Relaxed structures: amorphous Al52Hf33Zr15 oxide

A learned potential made each cell by melting and quenching, and DFT then relaxed it at 0 K.

A cell of the glass, with its volume free (Al18Hf12O61Zr5), relaxed in r2SCAN+rVV10:
96
Lattice="10.5024 0 0 0 10.5024 0 0 0 10.5024" pbc="T T T"
Zr 4.113 2.226 0.111
Al 8.219 8.114 0.192
Zr 4.473 5.74 0.533
Al 6.211 10.328 0.543
O 0.024 2.199 0.74
O 1.025 4.473 0.668
O 6.412 5.31 0.859
Hf 10.091 5.889 0.924
O 10.055 10.294 0.868
O 8.086 3.273 0.964
O 9.772 7.881 0.997
O 7.416 0.95 1.119
O 2.049 9.879 1.204
O 2.391 2.051 1.277
O 4.276 3.917 1.286
O 4.98 9.334 1.251
O 4.748 1.42 1.929
Al 1.136 3.21 1.909
O 7.291 8.047 1.88
Zr 9.199 1.351 1.989
Al 7.368 4.449 2.025
O 1.049 6.697 2.091
O 4.236 6.872 2.157
Hf 0.501 8.893 2.257
O 8.72 5.544 2.448
Al 5.57 8.104 2.472
Zr 3.519 10.235 2.639
O 2.235 4.206 2.987
O 10.395 2.855 3.155
Zr 3.934 3.022 3.161
Hf 2.541 6.426 3.324
O 10.108 10.498 3.323
O 2.332 8.548 3.363
O 6.409 4.058 3.469
Hf 8.201 7.193 3.618
O 5.012 9.31 3.7
O 2.96 1.232 3.937
O 9.948 8.052 3.88
O 6.11 7.093 3.959
O 8.189 1.908 4.174
O 4.041 4.986 4.463
O 5.076 2.215 4.729
Al 9.816 2.475 4.749
Al 6.731 2.746 4.652
O 7.773 8.931 4.888
O 7.916 5.835 5.16
O 1.895 6.192 5.18
Hf 9.604 9.81 5.185
Hf 5.816 5.535 5.304
Hf 5.854 8.894 5.505
Al 3.688 1.396 5.63
O 0.013 1.155 5.672
Al 2.959 4.749 5.997
O 4.622 10.365 5.99
O 0.523 8.833 6.141
O 2.709 2.998 6.16
O 9.525 3.434 6.234
O 6.724 3.71 6.183
O 5.076 7.233 6.338
Al 8.757 5.007 6.468
Al 1.078 7.03 6.542
O 9.996 6.285 6.865
O 2.596 0.56 6.994
O 4.613 4.898 6.983
O 8.83 10.474 7.028
O 4.625 2.027 7.448
O 2.165 5.546 7.433
O 6.434 9.576 7.428
Al 1.506 9.686 7.376
Hf 9.907 1.663 7.617
Al 5.571 3.503 7.59
O 2.154 8.038 7.614
Al 2.714 2.231 7.902
O 7.94 5.386 8.007
Hf 3.876 6.96 8.118
Hf 4.694 10.489 8.076
Al 7.956 9.597 8.3
O 1.017 2.77 8.441
Al 9.23 6.582 8.505
O 0.542 0.113 8.574
O 8.977 8.265 8.744
O 4.208 8.777 8.814
O 8.47 1.772 8.938
O 3.366 3.536 9.158
O 6.334 3.577 9.249
Hf 1.626 4.663 9.218
O 5.477 6.29 9.277
O 3.03 0.974 9.396
O 0.091 5.948 9.408
Al 6.957 5.324 9.573
O 5.694 1.032 9.789
O 2.93 6.175 9.823
O 7.257 9.405 9.983
Al 7.338 2.24 10.171
O 8.296 6.357 10.222
Hf 1.132 0.714 10.478

A cell of the glass, with its volume free (Al20Hf12O66Zr6), relaxed in r2SCAN+rVV10:
104
Lattice="10.6392 0 0 0 10.6392 0 0 0 10.6392" pbc="T T T"
O 0.86 3.975 0.073
O 5.462 7.025 0.181
O 2.985 0.047 0.335
Zr 9.625 2.624 0.317
Hf 7.555 7.725 0.408
O 7.74 3.622 0.468
O 9.209 8.861 0.457
O 3.133 5.228 0.928
O 5.317 0.841 0.959
O 0.377 1.088 1.008
O 8.854 6.098 1.009
Al 7.058 0.524 1.167
Al 4.734 5.937 1.38
O 6.841 9.419 1.446
O 5.364 4.254 1.529
O 2.884 2.688 1.55
O 1.349 9.018 1.581
O 0.754 6.038 1.842
Al 6.865 3.538 1.979
O 10.138 3.498 2.082
Hf 1.615 4.185 2.207
O 6.952 6.998 2.233
Hf 3.743 0.989 2.317
Al 0.548 10.612 2.362
O 7.353 1.858 2.469
Al 8.302 6.022 2.684
O 4.52 6.914 2.81
Hf 0.512 7.715 2.895
O 4.31 9.773 3.044
O 10.008 9.476 3.07
O 7.835 4.406 3.214
Hf 6.012 8.547 3.211
O 2.051 0.292 3.301
O 10.259 1.152 3.722
O 5.019 1.71 3.657
O 9.44 6.885 3.675
O 2.793 4.792 3.819
O 7.185 10.254 3.908
Hf 9.376 3.174 3.995
Al 6.689 1.307 4.168
O 2.063 7.748 4.16
Al 8.962 10.447 4.234
O 0.679 3.575 4.293
Hf 3.701 6.404 4.574
O 2.777 2.293 4.673
O 7.105 7.627 4.671
Hf 3.068 9.5 4.697
O 8.322 1.639 4.961
O 4.699 8.236 4.976
Hf 1.063 1.461 5.179
Al 8.757 7.486 5.291
Al 4.393 2.039 5.413
Al 2.351 3.97 5.46
O 9.248 9.209 5.537
O 1.286 10.087 5.451
O 6.13 2.105 5.735
O 5.331 5.827 5.655
O 8.914 3.925 5.9
O 4.007 0.332 5.962
O 9.922 6.432 6.099
Al 5.997 7.467 6.131
O 3.978 3.53 6.34
O 2.631 5.763 6.324
Al 7.595 2.808 6.388
Al 0.004 9.63 6.534
O 10.402 0.766 6.745
O 1.309 3.008 6.666
O 3.093 8.674 6.834
O 6.137 9.235 6.798
O 7.705 7.239 6.997
Al 4.485 9.775 7.172
O 6.886 4.209 7.474
Hf 4.815 4.95 7.502
Zr 9.041 5.516 7.492
O 0.521 8.311 7.551
O 4.957 6.994 7.847
Al 7.49 8.848 7.817
O 7.963 1.919 7.879
Zr 2.163 7.14 7.913
Al 9.386 0.982 8.157
O 8.935 9.857 8.18
O 0.529 5.533 8.302
Zr 1.16 3.573 8.562
O 3.006 4.671 8.755
O 4.662 9.944 8.902
O 10.625 1.746 9.217
O 9.385 4.037 9.229
O 9.058 6.902 9.228
Zr 6.924 3.103 9.317
O 6.765 8.521 9.348
Al 5.014 7.969 9.379
Hf 10.146 8.692 9.428
O 5.161 2.102 9.463
O 2.52 2.2 9.532
O 5.443 4.555 9.468
O 3.232 7.962 9.606
O 1.08 9.974 9.574
Al 4.464 0.585 10.042
O 0.968 7.417 10.073
Al 1.442 0.94 10.208
Hf 3.805 3.695 10.413
O 8.108 1.188 10.517
Zr 10.468 5.772 10.478
Al 2.148 8.933 10.626

A cell of the glass, with its volume free (Al18Hf12O61Zr5), relaxed in r2SCAN+rVV10:
96
Lattice="10.2821 0 0 0 10.2821 0 0 0 10.2821" pbc="T T T"
O 6.427 6.231 0.097
O 3.45 2.598 0.248
O 9.093 5.407 0.245
Hf 2.234 0.974 0.4
Al 2.117 7.788 0.371
O 8.685 2.796 0.478
O 1.111 4.388 0.637
O 3.862 7.746 0.711
O 1.606 9.374 0.872
Al 9.771 1.497 1.055
O 0.816 7.085 1.208
O 3.828 4.787 1.338
Al 5.463 5.378 1.286
Al 7.281 7.381 1.294
O 8.985 10.237 1.324
O 6.172 3.761 1.522
O 5.751 1.011 1.912
O 6.536 8.885 1.933
Zr 4.571 9.421 1.872
O 1.005 1.514 1.963
Al 7.82 3.456 1.984
Hf 10.193 5.39 1.998
Hf 10.24 8.829 2.014
Hf 4.505 2.737 2.189
O 8.84 7.289 2.339
O 3.329 0.753 2.352
O 6.063 6.445 2.552
O 8.423 4.854 2.735
Zr 7.432 0.278 2.862
O 8.505 2.069 2.929
O 2.802 3.059 3.389
Al 2.1 1.402 3.492
O 0.314 3.819 3.478
O 1.22 9.012 3.576
O 1.098 6.263 3.694
O 4.131 8.302 3.652
O 9.021 9.391 3.794
O 5.393 3.025 3.962
Al 5.33 6.859 4.078
Hf 8.607 7.241 4.394
O 0.71 1.082 4.509
Zr 1.895 4.494 4.536
O 3.721 5.976 4.509
Hf 2.344 7.64 4.575
O 6.673 0.518 4.666
Hf 9.627 2.604 4.811
O 6.76 7.885 4.832
Al 0.105 9.74 5.041
O 3.39 1.031 5.199
O 8.795 5.599 5.389
O 5.913 5.825 5.563
Zr 5.012 2.221 5.662
O 7.898 2.98 5.706
O 9.927 8.038 5.696
O 0.808 3.437 5.988
O 3.247 3.736 6.043
O 1.808 9.089 6.058
Al 7.52 0.339 6.199
O 9.295 0.607 6.19
O 2.147 6.434 6.329
Al 2.802 0.145 6.623
Hf 7.467 4.725 6.557
Hf 4.135 5.522 6.596
Al 6.517 7.629 6.63
O 6.235 1.248 7.004
O 5.556 3.945 7.038
O 7.37 9.105 7.105
Al 2.134 2.829 7.202
O 4.843 7.349 7.248
O 1.543 1.127 7.396
Zr 0.636 7.606 7.501
O 7.418 6.559 7.673
O 4.061 9.793 7.665
O 3.904 2.11 7.849
Al 10.156 0.829 8.048
O 9.422 2.477 8.185
O 10.132 5.972 8.191
O 9.852 9.293 8.305
Al 4.83 3.445 8.582
O 7.926 4.318 8.583
O 1.742 3.732 8.652
Hf 5.505 0.675 8.794
O 3.956 4.946 8.859
O 2.233 7.767 8.898
Al 8.008 9.176 8.876
Hf 4.297 8.248 8.957
O 7.699 0.669 9.083
Al 7.856 2.493 9.127
Hf 10.121 4.209 9.19
Al 7.922 6.119 9.336
O 6.084 9.031 9.302
O 6.065 2.556 9.418
O 0.444 1.179 9.821
O 8.267 7.847 10.047
Al 2.767 4.247 10.197
O 3.986 10.187 10.178

A cell of the glass, with its volume free (Al20Hf12O66Zr6), relaxed in r2SCAN+rVV10:
104
Lattice="10.5418 0 0 0 10.5418 0 0 0 10.5418" pbc="T T T"
O 7.245 3.022 0.101
Hf 8.257 1.208 0.193
O 5.139 8.217 0.319
Zr 5.316 3.666 0.459
O 6.118 5.628 0.606
Zr 2.106 5.809 0.77
Al 3.878 0.966 0.887
O 7.322 10.01 0.905
Hf 1.062 2.615 1.003
O 9.918 1.438 1.207
O 2.593 8.732 1.376
O 2.257 1.082 1.663
O 10.467 8.873 1.739
O 4.717 10.194 1.713
O 4.921 2.191 1.842
O 2.384 4.108 1.964
O 3.552 6.551 2.113
Al 4.259 8.352 2.127
O 7.49 1.437 2.266
O 8.516 5.488 2.28
Zr 6.714 6.143 2.487
O 0.618 6.094 2.645
O 10.408 3.256 2.722
Hf 6.453 10.192 2.716
O 5.296 4.543 2.805
O 6.061 8.117 2.802
Hf 1.826 9.936 2.906
Al 10.426 7.686 3.009
Al 9.938 4.88 3.09
Hf 9.163 1.736 3.302
O 0.103 0.415 3.58
Hf 3.258 5.11 3.6
Hf 5.409 2.667 3.695
O 3.626 9.105 3.735
O 8.979 7.794 4.032
O 5.217 0.707 4.12
O 1.113 8.376 4.058
O 7.72 10.413 4.414
O 7.292 2.754 4.48
O 3.667 3.204 4.5
O 7.13 5.819 4.557
O 4.3 6.472 4.624
O 2.326 0.478 4.675
O 9.509 4.736 4.836
O 1.921 4.826 5.3
Al 8.73 6.421 5.311
Al 8.513 9.097 5.28
O 9.337 1.63 5.366
Hf 4.044 10.196 5.425
Hf 0.577 0.796 5.602
Al 7.513 4.159 5.658
Al 0.843 8.111 5.763
Al 7.554 1.304 5.922
Zr 5.666 6.687 5.901
Al 2.676 3.329 5.969
O 10.407 6.702 5.959
O 10.174 9.447 6.002
O 5.753 4.497 6.052
O 7.73 7.758 6.205
O 5.266 8.793 6.249
Al 0.407 5.038 6.324
O 1.211 2.516 6.454
O 5.708 0.804 6.627
O 2.305 8.25 6.653
O 8.175 5.417 6.831
O 7.701 2.817 6.907
O 7.983 10.266 6.944
O 3.077 0.448 7.35
O 3.715 3.182 7.35
O 4.218 6.104 7.494
Al 6.289 9.749 7.46
Al 4.995 4.394 7.627
O 0.259 0.593 7.688
Al 2.645 6.931 7.736
O 10.26 4.058 7.753
O 1.363 5.769 7.846
Al 9.508 9.891 7.864
Al 0.176 2.4 8.204
O 9.65 8.149 8.236
Hf 8.033 6.951 8.3
Hf 4.584 1.453 8.41
O 6.371 5.564 8.507
O 6.346 8.212 8.498
O 5.773 3.206 8.722
Zr 7.912 3.786 8.676
Al 1.834 0.362 8.758
O 6.074 0.059 9.1
Al 0.175 5.333 9.143
O 9.171 2.265 9.161
O 8.952 5.471 9.355
O 3.073 7.457 9.393
O 1.334 1.92 9.509
O 1.151 9.456 9.558
O 9.055 10.223 9.563
Zr 5.024 6.6 9.681
O 3.4 10.541 9.823
O 4.02 2.271 10.192
O 3.79 5.044 10.216
Al 2.719 8.956 10.212
Al 6.603 9.057 10.159
O 0.565 6.787 10.291
O 8.01 7.805 10.293
O 0.849 4.312 10.45
Hf 9.957 8.502 10.378

A cell of the glass, with its volume free (Al18Hf12O61Zr5), relaxed in r2SCAN+rVV10:
96
Lattice="10.3596 0 0 0 10.3596 0 0 0 10.3596" pbc="T T T"
O 7.369 9.496 0.009
O 2.763 2.214 0.274
O 9.917 10.162 0.328
O 3.657 4.373 0.445
O 3.49 6.959 0.42
O 0.934 7.645 0.417
Al 2.594 8.595 0.438
O 8.293 6.856 0.636
O 1.996 10.229 0.684
O 4.88 0.163 0.855
O 1.216 5.063 0.876
O 5.926 5.784 1.032
Hf 8.17 0.507 1.208
Al 5.284 4.125 1.152
Al 3.288 0.852 1.276
O 0.549 2.552 1.327
Al 2.113 3.555 1.362
Al 4.679 7.025 1.776
O 7.939 2.57 1.91
Al 0.921 6.513 1.865
O 6.063 8.161 2.121
O 3.625 8.618 2.14
O 8.828 9.063 2.149
Al 9.598 2.711 2.425
Hf 7.838 7.296 2.506
O 5.329 3.258 2.61
Al 5.21 9.724 2.551
O 6.608 0.508 2.752
O 9.844 6.466 2.863
O 3.37 0.909 3.016
Al 6.639 2.264 3.084
O 2.471 3.665 3.092
O 2.129 6.627 3.159
O 9.447 1.138 3.346
O 4.602 6.208 3.379
O 1.222 9.281 3.54
O 9.618 3.718 3.817
O 7.477 5.725 3.818
Hf 9.74 9.579 3.918
Zr 2.873 8.4 4.12
O 4.813 9.255 4.284
Hf 3.057 5.044 4.367
O 8.374 8.14 4.397
Al 5.891 5.828 4.54
Hf 9.501 5.516 4.632
Hf 2.789 1.608 4.795
O 7.142 2.583 4.781
O 5.054 4.479 5.184
Hf 9.202 2.233 5.338
O 1.163 5.43 5.388
O 4.836 1.41 5.451
O 0.857 2.127 5.488
O 3.19 6.941 5.666
Al 5.328 10.07 5.742
O 9.535 0.09 5.8
Al 5.666 2.944 5.799
O 2.944 3.417 5.771
O 6.008 6.998 5.889
Al 7.569 7.834 5.916
O 2.625 10.281 5.881
O 8.624 6.429 6.233
O 0.677 8.166 6.18
O 7.015 9.54 6.188
O 9.482 4.089 6.351
Al 1.543 6.739 6.659
Zr 1.198 3.668 6.944
Al 0.234 9.618 7.029
O 8.366 1.862 7.126
O 4.609 9.314 7.172
Al 7.994 0.133 7.324
O 5.746 3.085 7.536
Zr 4.585 7.172 7.485
Al 9.155 5.555 7.696
Al 3.04 10.123 7.776
O 0.581 5.619 7.92
O 2.631 7.01 8.063
O 9.168 9.446 8.12
O 1.322 10.271 8.232
O 2.753 4.191 8.302
O 6.66 0.676 8.403
O 0.629 2.555 8.437
O 3.924 1.156 8.465
O 5.12 5.573 8.574
O 8.581 7.005 8.629
O 7.984 4.604 8.69
Hf 7.449 2.646 8.785
O 6.041 7.888 8.853
Hf 4.236 3.034 8.951
O 3.515 9.064 9.295
Hf 5.462 9.789 9.376
Hf 6.879 6.156 9.547
Zr 2.378 5.705 9.634
Zr 0.734 1.258 9.955
O 8.741 1.784 10.005
Hf 9.207 8.411 10
O 5.923 3.132 10.155

A cell of the glass, with its volume free (Al20Hf12O66Zr6), relaxed in r2SCAN+rVV10:
104
Lattice="10.713 0 0 0 10.713 0 0 0 10.713" pbc="T T T"
O 5.704 0.532 0.212
O 6.131 4.513 0.234
Hf 1.986 9.964 0.548
O 8.617 10.711 0.508
O 8.168 6.022 0.561
Hf 4.054 1.764 0.725
O 0.024 2.208 0.694
O 8.012 2.805 0.668
Zr 8.553 8.541 0.725
O 4.638 6.57 0.811
O 3.102 3.788 1.086
O 3.601 8.856 1.11
Al 9.85 5.561 1.292
Hf 7.14 1.244 1.406
O 10.244 7.303 1.402
O 2.398 0.939 1.573
O 0.77 4.657 1.723
Hf 6.414 5.914 1.685
O 6.921 7.883 1.912
O 5.406 2.104 2.219
Al 3.917 7.491 2.294
O 1.165 9.456 2.304
Hf 10.436 2.881 2.581
O 9.163 4.494 2.601
O 2.236 6.867 2.626
Al 0.705 7.805 2.666
O 8.844 9.265 2.839
O 10.612 0.875 3.019
Hf 2.539 4.811 3.035
O 6.776 0.023 3.147
O 8.419 1.919 3.092
O 4.518 5.807 3.073
Al 6.656 8.918 3.327
Al 9.039 0.235 3.443
O 1.675 2.812 3.409
O 6.837 5.015 3.408
O 4.862 8.616 3.454
Hf 1.806 0.491 3.566
O 3.87 0.654 3.844
Al 5.528 1.339 3.986
O 10.544 7.52 4.15
Zr 8.13 3.671 4.369
Al 5.356 4.729 4.376
O 2.309 9.531 4.604
O 6.138 2.948 4.662
O 10.122 3.291 4.684
O 3.701 4.172 4.685
O 1.344 5.017 4.742
O 7.411 8.026 4.661
Al 9.168 8.531 4.654
Al 4.176 9.747 4.688
Al 1.088 3.08 5.122
O 9.312 10.28 5.076
O 5.586 0.013 5.416
O 1.161 1.248 5.419
O 8.531 5.363 5.582
Zr 10.531 6.021 5.795
O 5.898 5.724 5.88
Al 7.554 6.841 6.002
O 3.944 8.584 6.1
O 8.327 2.002 6.182
Al 2.186 8.795 6.165
Al 3.135 4.429 6.346
O 9.237 7.74 6.361
Al 9.016 0.418 6.561
O 1.896 3.247 6.689
O 1.09 7.551 6.675
Al 6.035 0.032 7.087
O 4.57 3.695 7.141
O 3.097 6.023 7.109
Hf 1.613 1.218 7.412
Al 5.842 4.847 7.411
O 1.651 9.878 7.414
O 7.74 10.21 7.386
O 3.555 1.05 7.452
O 0.256 5.325 7.542
O 6.848 7.41 7.535
Zr 4.694 7.493 7.618
Al 7.662 2.504 7.689
O 10.216 0.417 7.843
O 6.158 1.608 7.899
Al 4.538 2.259 8.129
O 7.28 4.176 8.094
Al 1.638 6.22 8.207
Zr 0.056 8.741 8.248
O 5.531 9.484 8.193
Al 7.407 8.802 8.519
O 5.176 5.743 8.73
O 8.75 2.4 9.029
O 1.055 2.176 9.183
O 3.737 8 9.203
O 1.037 7.496 9.294
O 9.013 8.533 9.305
O 2.305 5.102 9.519
O 4.279 2.896 9.74
Hf 9.987 1.069 9.92
O 0.411 10.074 10.039
O 3.4 0.172 10.123
Hf 8.041 4.221 10.083
O 6.789 8.677 10.235
Zr 4.851 9.375 10.223
Hf 4.214 5 10.311
O 10.049 4.676 10.376
Hf 1.138 3.763 10.49
